Relaxed surfaces of Rb3Au3Sb2 (R-3m)

Miller indices refer to the conventional cell with roughly a = 6.4 Å, c = 21.7 Å. A slab's termination, or an adsorbate's site, needn't be the most stable one. Unless it was free, the lattice is the bulk crystal's, which may come from another functional.

A (0001) slab (12 Au, 12 Rb and 8 Sb atoms), relaxed in r2SCAN+rVV10:
32
Lattice="6.4076 0 0 0 11.0982 0 0 0 30.4116" pbc="T T F"
Rb 0 11.082 8.797
Rb 0 7.196 9.622
Sb 3.204 9.295 9.594
Rb 3.204 2.101 9.738
Sb 0 3.656 9.68
Au 3.204 7.474 11.594
Au 0 1.92 11.722
Au 1.557 4.589 11.663
Au 4.85 4.589 11.663
Au 1.708 10.138 11.68
Au 4.7 10.138 11.68
Rb 3.204 1.848 13.327
Rb 0 7.403 13.285
Sb 3.204 5.598 13.482
Sb 0 11.047 13.501
Rb 0 3.739 15.164
Rb 3.204 9.209 15.248
Sb 3.204 1.901 16.911
Sb 0 7.35 16.93
Rb 0 0.002 17.084
Rb 3.204 5.545 17.127
Au 1.496 2.81 18.731
Au 4.911 2.81 18.731
Au 1.647 8.358 18.749
Au 4.761 8.358 18.749
Au 3.204 11.028 18.69
Au 0 5.474 18.817
Sb 3.204 9.291 20.731
Rb 0 10.847 20.673
Sb 0 3.653 20.817
Rb 3.204 5.752 20.79
Rb 3.204 1.865 21.615

A (0001) slab (18 Au, 18 Rb and 12 Sb atoms), relaxed in r2SCAN+rVV10 with the first 18 atoms held:
48
Lattice="6.4076 0 0 0 11.0982 0 0 0 37.6674" pbc="T T F"
Rb 0 3.699 15.206
Rb 3.204 9.249 15.206
Sb 3.204 1.85 16.911
Sb 0 7.399 16.911
Rb 0 0 17.088
Rb 3.204 5.549 17.088
Au 3.204 0 18.834
Au 1.602 2.775 18.834
Au 4.806 2.775 18.834
Au 0 5.549 18.834
Au 1.602 8.324 18.834
Au 4.806 8.324 18.834
Rb 0 0 20.579
Rb 3.204 5.549 20.579
Sb 0 3.699 20.756
Sb 3.204 9.249 20.756
Rb 3.204 1.85 22.462
Rb 0 7.399 22.462
Rb 0 11.084 8.79
Rb 0 7.196 9.615
Sb 3.204 9.295 9.589
Rb 3.204 2.099 9.733
Sb 0 3.656 9.67
Au 3.204 7.476 11.588
Au 0 1.925 11.716
Au 1.554 4.587 11.656
Au 4.853 4.587 11.656
Au 1.707 10.14 11.675
Au 4.7 10.14 11.675
Rb 3.204 1.854 13.326
Rb 0 7.396 13.283
Sb 3.204 5.596 13.471
Sb 0 11.054 13.494
Sb 0 0.045 24.173
Sb 3.204 5.502 24.197
Rb 3.204 9.244 24.341
Rb 0 3.702 24.384
Au 1.707 0.958 25.993
Au 4.7 0.958 25.993
Au 1.554 6.511 26.011
Au 4.853 6.511 26.011
Au 0 9.173 25.951
Au 3.204 3.622 26.079
Rb 3.204 8.999 27.934
Sb 0 7.442 27.997
Sb 3.204 1.804 28.079
Rb 0 3.903 28.052
Rb 0 0.014 28.878
